Relaxed surfaces of ZnInAlSe4 (I-4)

Miller indices refer to the conventional cell with roughly a = 5.8 Å, c = 11.0 Å. A slab's termination, or an adsorbate's site, needn't be the most stable one. Unless it was free, the lattice is the bulk crystal's, which may come from another functional.

A (001) slab (6 Al, 6 In, 24 Se and 6 Zn atoms), relaxed in r2SCAN+rVV10 with the first 24 atoms held:
42
Lattice="8.076 0 0 0 8.076 0 0 0 30.7365" pbc="T T F"
Se 3.993 1.933 11.418
Se 0.045 2.105 11.418
Se 8.031 5.971 11.418
Se 4.083 6.144 11.418
Al 6.057 2.019 12.635
Al 2.019 6.057 12.635
Se 1.933 0.045 13.853
Se 2.105 3.993 13.853
Se 5.971 4.083 13.853
Se 6.144 8.031 13.853
Zn 0 0 15.368
In 4.038 0 15.368
In 0 4.038 15.368
Zn 4.038 4.038 15.368
Se 8.031 1.933 16.883
Se 4.083 2.105 16.883
Se 3.993 5.971 16.883
Se 0.045 6.144 16.883
Al 2.019 2.019 18.101
Al 6.057 6.057 18.101
Se 5.971 0.045 19.319
Se 6.144 3.993 19.319
Se 1.933 4.083 19.319
Se 2.105 8.031 19.319
Se 1.765 4.043 8.182
Se 2.273 8.071 8.182
Se 5.992 4.145 8.552
Se 6.122 7.969 8.552
In 0.374 0.159 9.749
In 3.664 3.879 9.749
Zn 3.959 0.185 9.771
Zn 0.079 3.853 9.771
Al 6.057 6.057 9.854
Al 6.057 2.019 20.883
Zn 0.185 4.117 20.966
In 3.878 4.412 20.987
In 0.16 7.702 20.987
Zn 3.853 7.997 20.966
Se 7.969 1.954 22.185
Se 4.145 2.084 22.185
Se 8.071 5.803 22.554
Se 4.043 6.311 22.554

A (103) slab (4 Al, 4 In, 16 Se and 4 Zn atoms), relaxed in r2SCAN+rVV10 with the first 12 atoms held:
28
Lattice="5.7106 0 0 -2.8553 10.161 0 0 0 26.0748" pbc="T T F"
In 2.855 3.473 10.701
Se -1.335 5.516 11.194
Al 2.855 7.35 11.469
Se -1.457 9.287 11.677
Zn 0 1.066 12.237
Se 1.335 3.059 12.761
Se 1.457 6.723 13.313
In 0 8.819 13.772
Se 4.376 0.701 14.266
Al 2.855 2.535 14.54
Se 4.254 4.473 14.749
Zn 2.855 6.412 15.308
Se -1.165 6.238 6.991
Se 1.105 0.303 7.232
In 3.278 8.122 7.951
Se 1.391 3.857 8.562
Al 0.244 1.816 8.71
Zn -0.099 5.829 9.073
Se 1.368 7.825 9.655
Se 4.245 1.298 10.218
Se -1.547 8.454 15.827
Se 1.453 1.921 16.349
In -0.075 4.004 16.978
Se 1.518 6.089 17.347
Al 0.291 8.098 17.296
Zn 3.263 1.689 18.004
Se 1.228 9.706 18.552
Se 4.24 3.571 18.992

A (314) slab (7 Al, 7 In, 28 Se and 7 Zn atoms), relaxed in r2SCAN+rVV10 with the first 21 atoms held:
49
Lattice="6.7954 0 0 -1.9964 17.4092 0 0 0 24.133" pbc="T T F"
Zn 0 7.493 10.183
In 2.4 16.197 10.183
Se 1.245 5.378 10.264
Se 3.591 13.895 10.267
Se 4.429 7.207 10.773
Al 3.398 9.366 10.937
Se -0.07 15.943 10.936
Zn 4.396 2.535 11.69
In 0 11.239 11.69
Se 5.641 0.419 11.77
Se 1.192 8.936 11.773
Se 2.029 2.249 12.28
Al 0.998 4.408 12.443
Se 4.326 10.985 12.443
In 4.396 6.281 13.196
Zn 0 14.986 13.196
Se 5.587 3.978 13.28
Se 1.245 12.87 13.277
Se 4.429 14.7 13.786
Se 1.926 6.027 13.949
Al 3.398 16.859 13.95
Se -0.29 5.931 6.635
Se -0.887 15.263 7.209
Se 1.184 2.014 7.505
In 2.935 7.394 7.654
Se 2.453 17.233 7.728
Se 0.061 7.99 7.782
Zn -1.878 17.263 7.766
Al 3.359 1.792 8.352
In -0.08 4.155 8.475
Se 3.551 10.162 8.721
Se -0.011 12.131 9.217
Zn 2.377 12.141 9.188
Al -0.983 14.354 9.348
Se 4.303 3.609 9.408
Zn 4.334 9.899 14.644
Se 1.184 16.432 14.74
In 1.939 1.357 14.861
Se 5.255 7.72 15.155
Al 0.852 11.851 15.446
Se 6.316 0.925 15.496
Se 1.991 9.73 15.466
Al 0.848 7.612 15.574
In 3.925 13.37 15.863
Se 3.329 2.86 16.34
Se 5.456 11.368 16.311
Zn 2.031 4.697 16.585
Se 1.766 13.294 17.078
Se 1.122 6.532 17.587

A (112) slab (4 Al, 4 In, 16 Se and 4 Zn atoms), relaxed in r2SCAN+rVV10 with the first 10 atoms held:
28
Lattice="6.7954 0 0 0 8.076 0 0 0 27.4038" pbc="T T F"
In 4.396 0 12.802
Zn 4.396 4.038 12.802
Al 0.998 6.057 12.802
Se 2.029 3.993 13.456
Se 1.926 0.045 13.595
Se 5.641 2.105 13.666
Se 5.587 5.971 13.738
Zn 1.996 0 16.049
Al 5.394 2.019 16.049
In 1.996 4.038 16.049
Se 5.327 2.786 7.482
Al 3.954 2.338 9.365
In 6.679 3.989 9.366
Zn 0.228 0.168 10.019
Se 1.599 2.106 10.033
Se 4.639 0.153 10.189
Se 1.27 6.108 10.349
Se 4.372 4.391 10.49
Se 6.432 8.048 16.686
Se 6.325 4.052 16.85
Se 3.182 1.927 16.974
Se 3.143 6.144 16.98
Zn 5.857 4.393 19.191
In 5.881 7.659 19.15
Al 2.879 5.987 19.395
Se 3.798 3.978 20.141
Se 3.682 0.012 20.208
Se 0.603 5.938 20.301

A (312) slab (6 Al, 6 In, 24 Se and 6 Zn atoms), relaxed in r2SCAN+rVV10 with the first 21 atoms held:
42
Lattice="6.7954 0 0 -2.8026 15.2967 0 0 0 25.196" pbc="T T F"
Se 2.801 13.481 10.599
Se 0.07 2.061 10.787
Se 0.751 5.803 10.785
Se 1.964 9.875 10.784
In 4.396 2.758 11.167
Zn -0.403 10.407 11.167
Al 0.595 14.231 11.167
Se 5.201 8.591 12.314
Se 3.151 0.913 12.499
Se 4.363 4.985 12.498
Se -0.333 12.467 12.502
Zn 1.996 5.516 12.882
Al 2.995 9.341 12.882
In 3.993 13.165 12.882
Se 0.805 3.701 14.029
Se 6.763 0.095 14.213
Se 2.066 7.577 14.216
Se 2.747 11.32 14.214
Zn 4.396 0.626 14.597
Al 5.394 4.45 14.597
In -0.403 8.275 14.597
Se 0.814 8.177 7.151
Se 0.029 4.103 7.276
Zn 4.833 4.784 8.22
Al -1.055 8.817 8.321
Se 3.245 3.069 8.88
Se 4.406 6.986 9.051
Se -1.57 10.863 9.121
Se -0.34 14.535 9.076
Al 0.999 3.835 9.346
In 1.936 7.65 9.358
Zn -2.382 15.186 9.911
Se 4.468 2.694 16.02
Se 5.387 6.366 16.009
Zn 4.497 11.355 15.975
In 1.917 2.801 16.088
In 1.176 12.313 16.124
Se 0.256 14.619 16.373
Al -2.179 14.861 16.439
Se -0.324 10.213 16.514
Se 3.509 12.92 17.471
Se 0.616 1.484 17.808

A (231) slab (14 Al, 14 In, 56 Se and 14 Zn atoms), relaxed in r2SCAN+rVV10 with the first 36 atoms held:
98
Lattice="13.5908 0 0 -1.5932 16.7333 0 0 0 24.8634" pbc="T T F"
Se 0.436 13.91 10.518
Se 7.231 13.91 10.518
Al 5.797 4.613 10.796
Al 12.593 4.613 10.796
Se 3.591 3.684 10.938
Se 10.386 3.684 10.938
In 0.403 11.404 11.188
In 7.199 11.404 11.188
Se 4.729 10.645 11.423
Se 11.524 10.645 11.423
Se 1.245 0.644 11.872
Se 8.041 0.644 11.872
Zn 4.799 8.252 11.972
Zn 11.594 8.252 11.972
Se 2.432 7.607 12.086
Se 9.228 7.607 12.086
Al -0.595 15.043 12.364
Al 6.2 15.043 12.364
Se 3.994 14.113 12.506
Se 10.79 14.113 12.506
In 2.4 5.101 12.756
In 9.195 5.101 12.756
Se -0.07 4.342 12.991
Se 6.725 4.342 12.991
Se 1.648 11.074 13.44
Se 8.444 11.074 13.44
Zn 0 1.949 13.539
Zn 6.795 1.949 13.539
Se 4.429 1.303 13.653
Se 11.224 1.303 13.653
Al 1.401 8.74 13.931
Al 8.197 8.74 13.931
Se 5.991 7.81 14.073
Se 12.786 7.81 14.073
In 2.803 15.53 14.323
In 9.598 15.53 14.323
Se 3.596 2.967 7.089
Se 10.392 2.964 7.092
Se 5.143 9.529 7.537
Se 11.938 9.531 7.542
Se 1.767 6.449 7.66
Se 8.563 6.449 7.659
Se -0.378 16.428 7.703
Se 6.416 16.428 7.706
Al 3.102 0.967 8.069
Al 9.896 0.965 8.072
Zn 0.283 8.244 8.474
Zn 7.077 8.243 8.47
Se 3.97 13.259 8.464
Se 10.766 13.26 8.464
In 3.579 7.823 8.644
In 10.373 7.824 8.646
Zn 2.354 4.088 8.767
Zn 9.148 4.087 8.767
Se 0.004 3.501 8.986
Se 6.799 3.503 8.984
Al 4.042 11.098 9.131
Al 10.832 11.1 9.131
Se 1.779 10.036 9.324
Se 8.572 10.038 9.319
In -0.005 0.921 9.56
In 6.791 0.923 9.563
Se 4.371 0.129 9.893
Se 11.167 0.127 9.896
Se 5.647 6.949 10.139
Se 12.442 6.948 10.138
Zn 2.89 14.386 10.266
Zn 9.684 14.383 10.266
Se 0.33 14.776 14.583
Se 7.122 14.827 14.574
Se 3.708 4.789 14.98
Se 10.504 4.791 14.98
Se 4.994 11.895 15.196
Zn 7.398 12.495 15.227
In 4.497 9.466 15.347
In 11.285 9.46 15.347
Zn 0.701 12.471 15.288
Al 3.434 2.418 15.547
Al 10.23 2.42 15.546
Se 1.163 1.619 15.694
Se 7.957 1.631 15.695
Se 2.31 8.399 16.131
Se 9.096 8.389 16.119
Se 12.066 11.661 16.17
Zn 2.143 5.904 16.327
Zn 8.932 5.899 16.324
Al 3.522 13.125 16.639
Se 10.708 15.249 16.631
Se 3.97 15.349 16.619
Al 10.174 13.039 16.698
In -0.267 3.312 17.011
In 6.527 3.319 17.015
Se 8.317 11.927 17.334
Se 1.765 11.944 17.383
Se 4.345 2.279 17.698
Se 11.144 2.266 17.695
Se 0.347 5.612 17.721
Se 7.147 5.615 17.734

A (114) slab (10 Al, 10 In, 40 Se and 10 Zn atoms), relaxed in r2SCAN+rVV10 with the first 26 atoms held:
70
Lattice="8.076 0 0 0 19.5032 0 0 0 25.7305" pbc="T T F"
Se 1.933 7.013 10.737
Se 5.971 16.765 10.737
Se 6.144 6.938 10.788
Se 2.105 16.69 10.788
Se 4.083 0.333 11.599
Se 0.045 10.084 11.599
Se 8.031 0.19 11.696
Se 3.993 9.941 11.696
In 0 2.782 11.771
Zn 4.038 2.782 11.771
Zn 0 12.534 11.771
In 4.038 12.534 11.771
Al 2.019 5.986 12.903
Al 6.057 15.738 12.903
Se 5.971 3.669 13
Se 1.933 13.42 13
Se 2.105 3.594 13.051
Se 6.144 13.346 13.051
Se 4.083 6.74 13.863
Se 0.045 16.492 13.863
Se 8.031 6.597 13.96
In 0 9.19 14.034
Zn 4.038 9.19 14.034
Se 3.993 16.349 13.96
Zn 0 18.941 14.034
In 4.038 18.941 14.034
Se 0.511 6.858 7.185
Se 2.249 10.655 7.558
Se 5.814 0.458 7.809
In 0.15 9.245 7.823
Zn 7.94 19.035 8.176
Se 2.017 0.363 8.372
Se 5.953 10.179 8.391
Al 6.086 2.486 8.764
Al 1.875 12.551 8.776
In 0.04 16.363 8.998
Se 3.93 3.41 9.301
Se 8.065 3.632 9.298
Zn 7.983 6.139 9.336
Se 4.057 13.393 9.268
Se 7.99 13.524 9.457
In 4.042 5.886 9.911
Zn 4.035 15.668 10.03
Al 2.067 19.066 10.542
Al 6.034 9.388 10.568
Al 6.087 2.636 15.176
Se 5.953 10.034 15.231
Al 1.964 12.42 15.214
Se 6.174 0.27 15.315
Se 1.966 0.003 15.436
Se 2.07 10.014 15.359
Zn 3.848 15.53 16.289
In 7.817 15.81 16.346
Zn 0.197 6.046 16.356
In 3.877 6.033 16.386
Se 7.865 3.586 16.466
Se 3.784 13.141 16.548
Se 0.016 13.196 16.466
Se 4.281 3.416 16.596
In 1.947 2.26 16.9
Zn 5.946 12.076 16.853
Al 6.043 9.032 17.43
Se 6.143 6.726 17.593
Se 1.912 16.286 17.7
Al 2.633 18.528 17.717
Se 1.935 6.683 17.795
Se 5.654 16.175 17.852
Se 4.935 18.403 18.32
Se 6.023 10.738 18.863
Se 1.937 0.843 19.01
